Relaxed structures from a DFT study of N at the coincidence interface of W(001) with TiN(001)

They can include metastable forms and reference structures, such as a clean host or a free molecule. Learned potentials proposed many of the starting structures, and made any amorphous part.

A periodic cell (1 N and 128 W atoms), relaxed in r2SCAN:
129
Lattice="12.676 0 0 0 12.676 0 0 0 12.676" pbc="T T T"
W 0.021 0.014 0.001
W 3.152 0.012 0
N 1.586 1.578 0
W 0.02 3.144 0.001
W 3.15 3.142 0
W 6.333 3.159 0.001
W 9.514 3.159 0
W 0.004 6.324 0.001
W 3.167 6.325 0
W 6.338 6.33 0
W 9.51 6.33 0
W 0.004 9.507 0
W 3.167 9.507 0
W 6.338 9.502 0
W 9.51 9.502 0.001
W 6.333 12.673 0
W 9.514 12.673 0
W 4.761 1.578 1.604
W 7.924 1.578 1.583
W 11.087 1.578 1.606
W 4.753 4.745 1.581
W 7.924 4.747 1.583
W 11.094 4.746 1.581
W 1.586 4.752 1.605
W 1.585 7.916 1.582
W 4.755 7.916 1.583
W 7.924 7.916 1.582
W 11.092 7.916 1.582
W 1.586 11.08 1.604
W 4.754 11.086 1.581
W 7.924 11.084 1.582
W 11.095 11.086 1.58
W 1.585 1.577 1.914
W 3.195 3.186 3.21
W 6.345 3.165 3.171
W 9.502 3.165 3.171
W 12.653 3.187 3.211
W 3.173 6.337 3.171
W 6.342 6.333 3.166
W 9.506 6.334 3.167
W 12.674 6.337 3.171
W 3.173 9.495 3.171
W 6.342 9.498 3.167
W 9.506 9.498 3.167
W 12.674 9.494 3.171
W 3.195 12.645 3.21
W 12.653 12.645 3.211
W 6.345 12.667 3.171
W 9.502 12.666 3.171
W 7.924 7.916 4.748
W 1.585 1.578 4.819
W 4.768 1.578 4.767
W 7.924 1.578 4.754
W 11.08 1.578 4.768
W 1.586 4.76 4.767
W 4.768 4.76 4.758
W 7.924 4.75 4.753
W 11.079 4.76 4.758
W 1.585 7.916 4.753
W 4.758 7.916 4.752
W 11.089 7.916 4.752
W 1.585 11.072 4.767
W 4.768 11.072 4.758
W 7.924 11.081 4.752
W 11.079 11.071 4.758
W 3.181 3.173 6.338
W 6.347 3.168 6.338
W 9.5 3.168 6.338
W 12.666 3.173 6.338
W 3.176 6.339 6.338
W 6.343 6.335 6.338
W 9.504 6.336 6.339
W 12.672 6.339 6.339
W 3.176 9.493 6.338
W 6.344 9.496 6.338
W 9.504 9.496 6.339
W 12.672 9.492 6.339
W 3.181 12.658 6.338
W 6.348 12.664 6.339
W 9.5 12.664 6.338
W 12.666 12.658 6.339
W 1.586 1.578 7.858
W 4.768 1.578 7.908
W 7.923 1.578 7.923
W 11.079 1.578 7.91
W 1.586 4.76 7.91
W 4.768 4.761 7.918
W 7.923 4.75 7.925
W 11.079 4.76 7.919
W 1.586 7.916 7.923
W 4.758 7.916 7.925
W 7.923 7.916 7.929
W 11.09 7.916 7.924
W 1.586 11.072 7.91
W 4.768 11.072 7.919
W 7.924 11.082 7.924
W 11.08 11.072 7.919
W 3.195 3.187 9.466
W 6.345 3.166 9.506
W 9.502 3.165 9.506
W 12.653 3.187 9.466
W 3.174 6.338 9.506
W 6.341 6.334 9.51
W 9.506 6.333 9.51
W 12.675 6.337 9.506
W 3.173 9.495 9.506
W 6.342 9.498 9.51
W 9.506 9.498 9.511
W 12.675 9.495 9.506
W 3.195 12.645 9.466
W 12.653 12.645 9.467
W 6.346 12.667 9.506
W 9.502 12.667 9.506
W 1.587 1.579 10.763
W 4.76 1.578 11.071
W 7.924 1.578 11.094
W 11.087 1.578 11.073
W 4.753 4.746 11.097
W 7.924 4.748 11.094
W 11.094 4.745 11.096
W 1.586 4.752 11.072
W 1.586 7.915 11.095
W 4.756 7.916 11.095
W 7.924 7.916 11.094
W 11.092 7.916 11.094
W 1.586 11.079 11.072
W 4.753 11.086 11.096
W 7.924 11.084 11.094
W 11.095 11.087 11.096

A periodic cell (1 N and 127 W atoms), relaxed in r2SCAN:
128
Lattice="12.676 0 0 0 12.676 0 0 0 12.676" pbc="T T T"
W 3.171 0.039 0.003
W 6.337 0.007 0.003
W 9.504 0.038 0.002
W 0 3.134 0.002
W 3.167 3.174 0.003
W 6.337 3.178 0.002
W 9.509 3.174 0.003
W -0.001 6.291 0.003
W 3.174 6.339 0.003
W 6.337 6.348 0.003
W 9.501 6.339 0.002
W -0.001 9.284 0.003
W 3.158 9.518 0.003
W 6.338 9.518 0.003
W 9.517 9.518 0.002
N 0 11.319 0.003
W 1.51 11.153 1.513
W 11.165 11.152 1.513
W 1.577 1.588 1.582
W 4.758 1.592 1.588
W 7.916 1.591 1.588
W 11.098 1.589 1.579
W 1.585 4.758 1.589
W 4.754 4.758 1.588
W 7.921 4.757 1.587
W 11.09 4.757 1.589
W 1.599 7.909 1.602
W 4.753 7.933 1.586
W 7.922 7.932 1.586
W 11.077 7.909 1.602
W 4.741 11.1 1.586
W 7.934 11.099 1.585
W -0.001 0.039 3.174
W 3.159 0.006 3.162
W 6.337 0.007 3.171
W 9.516 0.007 3.161
W 0 3.174 3.169
W 3.163 3.166 3.167
W 6.338 3.178 3.174
W 9.512 3.166 3.166
W -0.001 6.339 3.177
W 3.173 6.339 3.177
W 6.338 6.349 3.172
W 9.501 6.339 3.177
W 0 9.518 3.161
W 3.157 9.523 3.161
W 6.337 9.519 3.17
W 9.518 9.523 3.16
W 1.582 11.099 4.744
W 11.092 11.099 4.743
W 1.584 1.591 4.762
W 4.751 1.589 4.755
W 7.923 1.59 4.755
W 11.09 1.592 4.761
W 1.584 4.757 4.757
W 4.753 4.759 4.756
W 7.922 4.759 4.756
W 11.091 4.757 4.757
W 1.582 7.932 4.757
W 4.752 7.933 4.756
W 7.923 7.934 4.755
W 11.092 7.932 4.756
W 4.748 11.102 4.753
W 7.926 11.102 4.751
W -0.001 0.007 6.341
W 3.168 0.007 6.341
W 6.338 0.002 6.341
W 9.507 0.007 6.34
W 0 3.178 6.341
W 3.171 3.178 6.341
W 6.337 3.17 6.341
W 9.504 3.178 6.341
W 0 6.348 6.341
W 3.169 6.349 6.341
W 6.338 6.344 6.341
W 9.506 6.349 6.341
W 0 9.518 6.34
W 3.167 9.519 6.341
W 6.338 9.512 6.341
W 9.508 9.519 6.34
W 1.585 1.592 7.921
W 4.751 1.589 7.927
W 7.924 1.589 7.927
W 11.091 1.591 7.919
W 1.584 4.757 7.925
W 4.753 4.76 7.926
W 7.923 4.759 7.925
W 11.091 4.757 7.925
W 1.583 7.932 7.925
W 4.752 7.934 7.926
W 7.923 7.933 7.926
W 11.092 7.932 7.925
W 1.583 11.099 7.938
W 4.749 11.102 7.93
W 7.927 11.102 7.929
W 11.093 11.099 7.936
W -0.001 0.039 9.507
W 3.159 0.007 9.519
W 6.338 0.008 9.51
W 9.516 0.007 9.519
W 0 3.174 9.512
W 3.164 3.167 9.515
W 6.338 3.178 9.507
W 9.512 3.167 9.514
W 0 6.339 9.505
W 3.174 6.339 9.505
W 6.338 6.35 9.509
W 9.502 6.339 9.504
W -0.001 9.518 9.52
W 3.157 9.523 9.521
W 6.338 9.519 9.511
W 9.518 9.523 9.521
W 1.578 1.589 11.101
W 4.758 1.591 11.094
W 7.917 1.592 11.094
W 11.098 1.588 11.1
W 1.585 4.758 11.093
W 4.754 4.757 11.094
W 7.921 4.757 11.093
W 11.09 4.757 11.093
W 1.599 7.909 11.08
W 4.754 7.932 11.095
W 7.922 7.932 11.095
W 11.077 7.909 11.08
W 4.741 11.098 11.096
W 7.934 11.099 11.095
W 1.509 11.152 11.17
W 11.166 11.153 11.169

A periodic cell (37 N, 36 Ti and 71 W atoms), relaxed in r2SCAN with the first 26 atoms held:
144
Lattice="6.3378 6.3378 0 -6.3378 6.3378 0 -0.3245 -0.1591 23.2528" pbc="T T T"
N -2.118 2.062 18.87
N -2.119 6.201 18.91
Ti 0.068 2.067 19.05
Ti -2.116 4.141 18.964
Ti 2.026 4.206 18.97
Ti -4.272 6.193 19.004
Ti 0.036 6.19 19.003
Ti 2.041 8.398 19.037
Ti 0.068 10.536 18.996
N -4.201 4.13 19.093
N -0.037 4.132 19.072
Ti 4.22 6.175 19.131
N -6.37 6.317 19.1
N 2.133 6.314 19.102
N -4.193 8.297 19.132
N -0.04 8.288 19.119
Ti -2.117 8.389 19.137
N -2.12 10.441 19.359
W -0.519 0.673 21.23
W -3.765 3.986 21.232
W -0.496 3.985 21.228
W 2.596 7.008 21.234
W -3.68 7.329 21.275
W -0.574 7.338 21.261
W 2.849 3.907 21.353
W -0.785 10.265 21.368
W -0.21 0.969 1.121
W -3.374 4.13 1.111
W -0.225 4.128 1.111
W 2.94 4.133 1.145
W -3.392 7.281 1.132
W -0.204 7.283 1.129
W 2.949 7.31 1.123
W -0.201 10.471 1.149
W -1.796 2.545 2.67
W 1.368 2.539 2.69
W -4.962 5.709 2.694
W -1.796 5.704 2.675
W 1.372 5.712 2.688
W 4.542 5.718 2.71
W -1.794 8.876 2.731
W 1.378 8.879 2.698
W -0.207 0.952 4.272
W -3.377 4.122 4.266
W -0.205 4.122 4.27
W 2.965 4.121 4.277
W -3.377 7.288 4.281
W -0.206 7.292 4.281
W 2.961 7.294 4.278
W -0.207 10.462 4.293
W -1.79 2.532 5.832
W 1.392 2.531 5.846
W -1.79 5.705 5.83
W 1.39 5.706 5.84
W -4.96 5.703 5.861
W 4.548 5.702 5.874
W -1.787 8.873 5.898
W 1.376 8.873 5.878
W -0.195 0.955 7.42
W -3.367 4.109 7.402
W -0.183 4.102 7.414
W 2.976 4.106 7.412
W -3.367 7.287 7.433
W -0.193 7.269 7.429
W 2.965 7.295 7.431
W -0.21 10.467 7.45
W 1.388 2.536 9.037
W -1.77 2.554 8.973
W -4.937 5.692 9.021
W -1.767 5.674 8.956
W 1.407 5.675 8.992
W 4.529 5.733 9.048
W -1.78 8.854 9.12
W 1.362 8.895 9.078
W -0.257 1.15 10.549
W 2.846 4.13 10.538
W -3.434 7.15 10.549
N -0.193 8.732 10.529
W -3.031 4.134 10.552
W -0.188 6.79 10.649
W 2.942 7.407 10.561
W -0.202 10.743 10.63
N -0.052 1.981 12.547
N -2.195 4.137 12.543
Ti -0.032 4.109 12.59
N 2.135 4.139 12.6
N -0.046 6.258 12.629
N 2.111 8.311 12.646
Ti -2.113 2.058 12.682
Ti -2.139 6.219 12.717
Ti 2.059 6.192 12.722
N -4.205 6.327 12.707
Ti -4.309 8.422 12.686
Ti -0.039 8.458 12.748
Ti -4.318 4.166 12.805
Ti -6.323 6.225 12.842
N 4.205 6.242 12.842
N -2.095 8.411 12.834
Ti -2.089 10.507 12.839
N -0.031 10.527 12.761
Ti -0.019 2.03 14.745
Ti -2.142 4.134 14.731
N -0.02 4.139 14.701
Ti -0.022 6.254 14.736
N -2.128 2.042 14.788
N -4.241 4.145 14.829
Ti 2.099 4.135 14.816
N -2.122 6.244 14.798
N 2.084 6.248 14.828
Ti -4.199 6.297 14.819
Ti 4.173 6.304 14.818
Ti -2.157 8.343 14.813
Ti 2.121 8.34 14.777
N -4.249 8.379 14.83
N -0.016 8.367 14.845
N -6.356 6.264 14.883
N -2.132 10.485 14.894
Ti -0.023 10.481 14.877
N 0.001 2.034 16.915
Ti -4.219 4.122 16.911
N -2.119 4.138 16.879
Ti -0.025 4.123 16.882
N 2.099 4.138 16.921
N -0.007 6.248 16.899
N -4.235 6.256 16.927
N 2.089 8.362 16.925
Ti -2.116 1.995 16.962
N 4.214 6.234 16.98
Ti -6.377 6.291 16.969
Ti -2.114 6.299 16.952
Ti 2.121 6.277 16.968
Ti -0.045 8.348 16.979
Ti -4.207 8.367 16.993
N -2.122 8.38 16.986
Ti -2.129 10.466 17.025
N -0.015 10.475 16.96
W -2.127 2.382 22.716
W -5.285 5.549 22.748
W 1.03 5.548 22.744
W -2.125 5.562 22.719
W 1.023 2.392 22.759
W 4.206 5.588 22.836
W 1.059 8.732 22.763
W -2.128 8.701 22.9

A periodic cell (37 N, 36 Ti and 71 W atoms), relaxed in r2SCAN with the first 26 atoms held:
144
Lattice="6.3378 6.3378 0 -6.3378 6.3378 0 -0.3245 -0.1591 23.2528" pbc="T T T"
N -2.118 2.062 18.87
N -2.119 6.201 18.91
Ti 0.068 2.067 19.05
Ti -2.116 4.141 18.964
Ti 2.026 4.206 18.97
Ti -4.272 6.193 19.004
Ti 0.036 6.19 19.003
Ti 2.041 8.398 19.037
Ti 0.068 10.536 18.996
N -4.201 4.13 19.093
N -0.037 4.132 19.072
Ti 4.22 6.175 19.131
N -6.37 6.317 19.1
N 2.133 6.314 19.102
N -4.193 8.297 19.132
N -0.04 8.288 19.119
Ti -2.117 8.389 19.137
N -2.12 10.441 19.359
W -0.519 0.673 21.23
W -3.765 3.986 21.232
W -0.496 3.985 21.228
W 2.596 7.008 21.234
W -3.68 7.329 21.275
W -0.574 7.338 21.261
W 2.849 3.907 21.353
W -0.785 10.265 21.368
W -0.21 0.983 1.122
W -3.374 4.143 1.111
W -0.225 4.143 1.111
W 2.94 4.147 1.145
W -3.393 7.294 1.133
W -0.203 7.297 1.128
W 2.95 7.323 1.122
W -0.201 10.486 1.149
W -1.796 2.565 2.671
W 1.368 2.559 2.689
W -4.963 5.729 2.699
W -1.797 5.724 2.673
W 1.373 5.732 2.689
W 4.544 5.739 2.715
W -1.795 8.897 2.726
W 1.38 8.9 2.693
W -0.208 0.981 4.278
W -3.376 4.15 4.266
W -0.205 4.151 4.27
W 2.966 4.151 4.277
W -3.379 7.316 4.28
W -0.206 7.32 4.274
W 2.963 7.321 4.278
W -0.207 10.487 4.292
W -1.79 2.568 5.83
W 1.39 2.566 5.841
W -1.79 5.741 5.83
W 1.391 5.741 5.845
W -4.962 5.737 5.879
W 4.551 5.739 5.892
W -1.79 8.909 5.879
W 1.379 8.906 5.86
W -0.194 1.004 7.429
W -3.367 4.165 7.401
W -0.183 4.171 7.415
W 2.975 4.167 7.412
W -3.373 7.316 7.43
W -0.196 7.317 7.42
W 2.97 7.323 7.434
W -0.211 10.478 7.45
W -1.767 2.6 8.957
W 1.407 2.598 8.994
W -1.772 5.72 8.969
W 1.388 5.738 9.036
W -1.81 8.876 9.05
W 1.398 8.92 9.02
W -4.977 5.715 9.078
W 4.557 5.757 9.116
W 2.848 4.144 10.537
W 2.903 7.461 10.55
N -0.194 12.211 10.53
W -0.187 1.476 10.648
W -3.03 4.14 10.551
W -0.262 7.12 10.551
W -3.401 7.199 10.561
W -0.208 10.202 10.63
N -2.195 4.13 12.542
N -0.052 6.286 12.55
N -0.046 2.011 12.625
N 2.135 4.126 12.599
Ti -0.032 4.159 12.591
N -4.225 6.298 12.646
Ti -2.137 2.049 12.712
Ti -2.114 6.211 12.686
Ti 2.031 6.183 12.687
N 2.133 8.281 12.706
Ti -4.28 8.412 12.72
Ti -4.317 4.1 12.805
Ti -6.376 6.146 12.752
N 4.243 6.192 12.827
Ti 0.019 8.379 12.839
Ti -2.088 10.432 12.839
N -0.031 10.415 12.76
N -2.131 8.362 12.85
Ti -0.02 2.013 14.727
Ti -2.142 4.133 14.732
N -0.02 4.129 14.7
N -2.121 2.023 14.794
N -4.24 4.123 14.828
Ti 2.101 4.134 14.816
N -6.353 6.241 14.843
N -2.127 6.225 14.793
Ti -0.021 6.237 14.758
N 2.091 6.228 14.825
Ti -4.215 6.264 14.786
Ti 4.181 6.265 14.806
Ti -2.166 8.304 14.825
Ti 2.14 8.31 14.812
N -4.254 8.358 14.832
N -0.018 8.344 14.885
N -2.131 10.458 14.895
Ti -0.022 10.461 14.876
N 0.003 2.023 16.911
Ti -4.219 4.118 16.911
N -2.119 4.13 16.879
Ti -0.024 4.117 16.881
N 2.099 4.128 16.921
N -4.238 6.247 16.916
N -0.009 6.237 16.903
N 2.093 8.353 16.935
Ti -2.109 1.982 16.963
N 4.218 6.224 16.974
Ti -6.374 6.281 16.964
Ti -2.121 6.286 16.952
Ti 2.127 6.263 16.972
Ti -0.047 8.338 16.983
Ti -4.212 8.353 16.99
N -2.125 8.371 16.992
Ti -2.129 10.456 17.025
N -0.014 10.466 16.959
W -2.126 2.388 22.716
W -5.284 5.556 22.75
W -2.125 5.568 22.72
W 1.03 5.555 22.744
W 1.024 2.398 22.76
W 4.207 5.594 22.836
W 1.059 8.739 22.761
W -2.128 8.707 22.899

A periodic cell (37 N, 36 Ti and 71 W atoms), relaxed in r2SCAN with the first 26 atoms held:
144
Lattice="6.3378 6.3378 0 -6.3378 6.3378 0 -0.3245 -0.1591 23.2528" pbc="T T T"
N -2.118 2.062 18.87
N -2.119 6.201 18.91
Ti 0.068 2.067 19.05
Ti -2.116 4.141 18.964
Ti 2.026 4.206 18.97
Ti -4.272 6.193 19.004
Ti 0.036 6.19 19.003
Ti 2.041 8.398 19.037
Ti 0.068 10.536 18.996
N -4.201 4.13 19.093
N -0.037 4.132 19.072
Ti 4.22 6.175 19.131
N -6.37 6.317 19.1
N 2.133 6.314 19.102
N -4.193 8.297 19.132
N -0.04 8.288 19.119
Ti -2.117 8.389 19.137
N -2.12 10.441 19.359
W -0.519 0.673 21.23
W -3.765 3.986 21.232
W -0.496 3.985 21.228
W 2.596 7.008 21.234
W -3.68 7.329 21.275
W -0.574 7.338 21.261
W 2.849 3.907 21.353
W -0.785 10.265 21.368
W -0.219 0.974 1.121
W -3.382 4.135 1.111
W -0.234 4.133 1.111
W 2.932 4.138 1.146
W -3.402 7.287 1.133
W -0.212 7.287 1.128
W 2.941 7.314 1.124
W -0.211 10.476 1.15
W 1.355 2.547 2.692
W -1.809 2.552 2.67
W -4.974 5.717 2.695
W -1.809 5.713 2.674
W 1.36 5.719 2.69
W 4.53 5.724 2.716
W -1.808 8.886 2.731
W 1.367 8.887 2.694
W -0.225 0.963 4.27
W -3.393 4.133 4.268
W -0.223 4.134 4.271
W 2.946 4.133 4.289
W -3.394 7.301 4.281
W -0.223 7.304 4.272
W 2.945 7.303 4.279
W -0.222 10.472 4.293
W -1.806 2.542 5.832
W 1.366 2.544 5.846
W -1.807 5.725 5.832
W 1.365 5.723 5.845
W -4.98 5.719 5.862
W 4.528 5.714 5.894
W -1.809 8.892 5.899
W 1.359 8.886 5.86
W -0.232 0.958 7.407
W -3.378 4.134 7.411
W -0.227 4.134 7.418
W 2.932 4.133 7.445
W -3.389 7.305 7.433
W -0.231 7.308 7.407
W 2.949 7.3 7.433
W -0.214 10.469 7.452
W 1.335 2.539 9.008
W -1.784 2.554 8.98
W -4.963 5.725 9.019
W -1.786 5.713 8.977
W 1.334 5.728 9.007
W 1.374 8.88 9.019
W 4.53 5.721 9.115
W -1.807 8.883 9.118
W -0.249 1.171 10.548
W -3.099 4.134 10.538
W -0.251 7.092 10.55
N -1.883 10.47 10.547
W 2.515 4.135 10.649
W -3.433 7.177 10.554
W 2.908 7.426 10.555
W 0.108 10.472 10.637
N -2.193 4.134 12.512
N -0.052 1.967 12.566
Ti -0.063 4.133 12.591
N -0.052 6.298 12.57
Ti -2.11 2.061 12.674
N 2.088 4.132 12.67
Ti -2.111 6.207 12.681
Ti 2.028 6.208 12.726
N -4.188 6.315 12.702
N 2.149 8.292 12.701
Ti -4.313 8.395 12.723
Ti -2.048 10.469 12.746
Ti -4.285 4.133 12.834
Ti -6.3 6.187 12.821
N 4.236 6.192 12.803
N -2.1 8.41 12.81
Ti 0.042 8.414 12.818
N 0.022 10.47 12.771
Ti -2.129 4.132 14.73
N -0.02 4.133 14.703
N -2.115 2.027 14.786
Ti -0.021 2.015 14.751
Ti 2.1 4.133 14.786
N -2.115 6.239 14.79
N 2.095 6.236 14.829
Ti -4.189 6.287 14.816
Ti -0.022 6.25 14.763
Ti 4.19 6.274 14.789
Ti -2.148 8.333 14.795
Ti 2.149 8.318 14.809
N -4.244 8.37 14.834
N -4.229 4.134 14.853
N -6.345 6.252 14.861
N -0.008 8.355 14.863
N -2.122 10.471 14.869
Ti -0.016 10.469 14.875
N 0.004 2.028 16.914
Ti -4.214 4.12 16.919
N -2.114 4.134 16.88
Ti -0.021 4.12 16.878
N 2.102 4.133 16.916
N -0.006 6.243 16.902
N -4.232 6.253 16.925
N 2.096 8.356 16.934
Ti -2.108 1.986 16.963
N 4.22 6.226 16.971
Ti -6.375 6.283 16.964
Ti -2.113 6.294 16.952
Ti 2.134 6.266 16.967
Ti -0.046 8.345 16.98
Ti -4.201 8.364 16.989
N -2.12 8.378 16.982
Ti -2.126 10.461 17.023
N -0.013 10.47 16.958
W -2.131 2.383 22.716
W -5.289 5.551 22.748
W -2.13 5.564 22.719
W 1.026 5.551 22.744
W 1.019 2.393 22.76
W 4.202 5.59 22.837
W 1.054 8.734 22.761
W -2.132 8.703 22.9

A periodic cell (37 N, 36 Ti and 71 W atoms), relaxed in r2SCAN with the first 26 atoms held:
144
Lattice="6.3378 6.3378 0 -6.3378 6.3378 0 -0.3245 -0.1591 23.2528" pbc="T T T"
N -2.118 2.062 18.87
N -2.119 6.201 18.91
Ti 0.068 2.067 19.05
Ti -2.116 4.141 18.964
Ti 2.026 4.206 18.97
Ti -4.272 6.193 19.004
Ti 0.036 6.19 19.003
Ti 2.041 8.398 19.037
Ti 0.068 10.536 18.996
N -4.201 4.13 19.093
N -0.037 4.132 19.072
Ti 4.22 6.175 19.131
N -6.37 6.317 19.1
N 2.133 6.314 19.102
N -4.193 8.297 19.132
N -0.04 8.288 19.119
Ti -2.117 8.389 19.137
N -2.12 10.441 19.359
W -0.519 0.673 21.23
W -3.765 3.986 21.232
W -0.496 3.985 21.228
W 2.596 7.008 21.234
W -3.68 7.329 21.275
W -0.574 7.338 21.261
W 2.849 3.907 21.353
W -0.785 10.265 21.368
W -0.202 0.974 1.121
W -3.365 4.134 1.111
W -0.217 4.134 1.111
W 2.949 4.139 1.146
W -3.385 7.285 1.133
W -0.195 7.288 1.128
W 2.957 7.315 1.123
W -0.193 10.476 1.149
W 1.379 2.547 2.69
W -1.785 2.553 2.67
W -4.95 5.716 2.699
W -1.784 5.712 2.674
W 1.383 5.72 2.689
W 4.555 5.726 2.711
W -1.783 8.885 2.726
W 1.391 8.888 2.698
W -0.191 0.963 4.271
W -3.36 4.133 4.274
W -0.189 4.134 4.27
W 2.98 4.133 4.28
W -3.363 7.299 4.282
W -0.19 7.304 4.273
W 2.977 7.305 4.279
W -0.193 10.471 4.293
W -1.767 2.542 5.828
W 1.405 2.543 5.847
W -1.768 5.725 5.828
W 1.405 5.724 5.846
W -4.94 5.717 5.878
W 4.567 5.716 5.875
W -1.77 8.889 5.881
W 1.398 8.887 5.877
W -0.168 0.96 7.41
W -3.325 4.133 7.413
W -0.153 4.134 7.417
W 2.985 4.133 7.429
W -3.355 7.299 7.434
W -0.167 7.305 7.411
W 2.982 7.305 7.435
W -0.199 10.469 7.45
W -1.731 5.719 8.949
W -1.729 2.547 8.95
W 1.396 2.546 9.033
W 1.396 5.72 9.032
W -4.937 5.682 9.078
W 4.556 5.747 9.054
W -1.783 8.855 9.057
W 1.402 8.922 9.078
W 2.861 4.132 10.546
N 1.603 10.471 10.519
W -0.233 1.182 10.551
W -2.788 4.133 10.638
W -0.234 7.082 10.553
W -3.38 7.2 10.557
W 2.962 7.403 10.556
W -0.423 10.47 10.618
N -0.051 1.97 12.562
N -2.155 4.132 12.59
Ti -0.006 4.132 12.59
N 2.125 4.132 12.588
N -0.051 6.297 12.566
Ti -2.109 2.026 12.703
Ti -4.35 4.134 12.746
Ti -2.111 6.241 12.707
Ti 2.033 6.191 12.695
N -4.215 6.291 12.654
N 2.121 8.315 12.653
Ti -4.306 8.412 12.691
Ti -6.366 6.18 12.82
N 4.199 6.223 12.844
Ti -0.027 8.422 12.818
N -0.084 10.47 12.76
N -2.137 8.38 12.854
Ti -2.123 10.471 12.862
Ti -0.017 2.016 14.744
Ti -2.144 4.133 14.712
N -0.023 4.133 14.696
N -2.129 2.033 14.79
N -4.247 4.134 14.816
Ti 2.088 4.133 14.811
N -2.129 6.232 14.795
Ti -0.019 6.249 14.756
N 2.08 6.243 14.826
Ti -4.217 6.27 14.791
Ti 4.163 6.289 14.822
Ti -2.176 8.319 14.828
Ti 2.121 8.336 14.783
N -4.259 8.363 14.831
N -6.363 6.253 14.861
N -0.026 8.355 14.862
N -2.137 10.471 14.915
Ti -0.028 10.471 14.879
N -0.001 2.029 16.912
Ti -4.221 4.12 16.906
N -2.121 4.134 16.875
Ti -0.027 4.12 16.878
N 2.095 4.133 16.922
N -4.24 6.249 16.918
N -0.012 6.242 16.9
N 2.089 8.36 16.927
Ti -2.118 1.992 16.963
N 4.213 6.23 16.981
Ti -6.378 6.285 16.965
Ti -2.123 6.289 16.953
Ti 2.121 6.273 16.97
Ti -0.048 8.343 16.981
Ti -4.213 8.357 16.993
N -2.126 8.374 16.993
Ti -2.132 10.461 17.024
N -0.018 10.47 16.96
W -2.122 2.384 22.716
W -5.28 5.552 22.749
W -2.12 5.564 22.72
W 1.035 5.55 22.745
W 1.027 2.394 22.76
W 4.211 5.59 22.835
W 1.063 8.733 22.762
W -2.124 8.703 22.899

A periodic cell (37 N, 36 Ti and 71 W atoms), relaxed in r2SCAN with the first 26 atoms held:
144
Lattice="6.3378 6.3378 0 -6.3378 6.3378 0 -0.3245 -0.1591 23.2528" pbc="T T T"
N -2.118 2.062 18.87
N -2.119 6.201 18.91
Ti 0.068 2.067 19.05
Ti -2.116 4.141 18.964
Ti 2.026 4.206 18.97
Ti -4.272 6.193 19.004
Ti 0.036 6.19 19.003
Ti 2.041 8.398 19.037
Ti 0.068 10.536 18.996
N -4.201 4.13 19.093
N -0.037 4.132 19.072
Ti 4.22 6.175 19.131
N -6.37 6.317 19.1
N 2.133 6.314 19.102
N -4.193 8.297 19.132
N -0.04 8.288 19.119
Ti -2.117 8.389 19.137
N -2.12 10.441 19.359
W -0.519 0.673 21.23
W -3.765 3.986 21.232
W -0.496 3.985 21.228
W 2.596 7.008 21.234
W -3.68 7.329 21.275
W -0.574 7.338 21.261
W 2.849 3.907 21.353
W -0.785 10.265 21.368
W -0.22 0.993 1.113
W -3.382 4.153 1.102
W -0.233 4.152 1.103
W 2.932 4.157 1.136
W -3.402 7.304 1.123
W -0.211 7.305 1.119
W 2.942 7.332 1.115
W -0.21 10.495 1.139
W -1.808 2.579 2.661
W 1.354 2.574 2.677
W -4.975 5.745 2.683
W -1.808 5.738 2.655
W 1.36 5.746 2.678
W 4.53 5.753 2.701
W -1.808 8.911 2.714
W 1.368 8.914 2.679
W -0.225 0.998 4.26
W -3.394 4.166 4.252
W -0.219 4.166 4.259
W 2.948 4.17 4.266
W -3.396 7.337 4.261
W -0.219 7.34 4.257
W 2.947 7.339 4.27
W -0.224 10.507 4.269
W -1.808 2.588 5.826
W 1.361 2.594 5.829
W -4.988 5.761 5.848
W -1.812 5.768 5.787
W 1.369 5.765 5.831
W 1.359 8.932 5.842
W 4.526 5.764 5.868
W -1.808 8.94 5.859
W -0.228 1.012 7.413
W -3.407 4.17 7.389
W -0.204 4.173 7.399
W 2.949 4.191 7.413
W -3.405 7.364 7.399
W -0.205 7.37 7.394
W 2.945 7.356 7.444
W -0.231 10.524 7.416
W -1.793 5.77 8.791
W -1.796 2.62 8.994
W 1.331 2.638 9.015
W -4.994 5.769 9.031
W 1.36 5.773 9.015
W -1.811 8.951 9.041
W 1.346 8.974 9.048
W 4.523 5.789 9.074
W -3.423 7.321 10.439
W -0.24 1.195 10.533
W -3.082 4.233 10.515
W 2.823 4.198 10.526
W -0.257 7.107 10.522
W -0.199 10.517 10.53
W 2.855 7.505 10.566
N -1.944 5.95 10.789
N -0.041 1.953 12.569
N -2.174 4.094 12.618
N 2.14 4.118 12.597
N -0.016 6.264 12.625
Ti -2.098 2.042 12.669
Ti -0.029 4.12 12.653
Ti -2.146 6.248 12.748
Ti 2.05 6.171 12.687
N 2.149 8.272 12.695
Ti -4.299 8.392 12.657
N -0.017 10.445 12.694
Ti -4.298 4.088 12.807
Ti -6.32 6.157 12.811
N -4.228 6.241 12.768
Ti 0.025 8.387 12.793
Ti -2.072 10.437 12.81
N 4.25 6.176 12.865
N -2.103 8.359 12.86
Ti -0.013 2.002 14.745
N -0.011 4.117 14.718
N -2.114 2.015 14.79
N -4.233 4.115 14.839
Ti -2.135 4.119 14.762
Ti 2.109 4.113 14.797
N -2.117 6.219 14.83
Ti -0.012 6.239 14.779
N 2.095 6.218 14.825
Ti -4.206 6.27 14.831
Ti 4.188 6.261 14.805
Ti -2.154 8.319 14.837
Ti 2.142 8.304 14.8
N -4.245 8.354 14.836
N -6.346 6.235 14.86
N -0.006 8.338 14.862
Ti -0.014 10.447 14.872
N -2.124 10.453 14.883
N 0.005 2.019 16.915
Ti -4.218 4.108 16.919
N -2.116 4.122 16.89
Ti -0.019 4.111 16.867
N 2.105 4.125 16.919
N -4.236 6.243 16.938
N 0 6.235 16.91
N 2.098 8.347 16.931
Ti -2.107 1.975 16.971
N 4.22 6.219 16.98
Ti -6.375 6.275 16.969
Ti -2.113 6.291 16.954
Ti 2.134 6.261 16.979
Ti -0.041 8.338 16.985
Ti -4.206 8.356 17.006
N -2.121 8.37 16.995
Ti -2.124 10.452 17.027
N -0.01 10.462 16.957
W -2.131 2.394 22.711
W -5.287 5.561 22.745
W -2.129 5.571 22.711
W 1.025 5.561 22.739
W 1.018 2.403 22.752
W 4.203 5.6 22.829
W 1.055 8.744 22.754
W -2.132 8.711 22.894
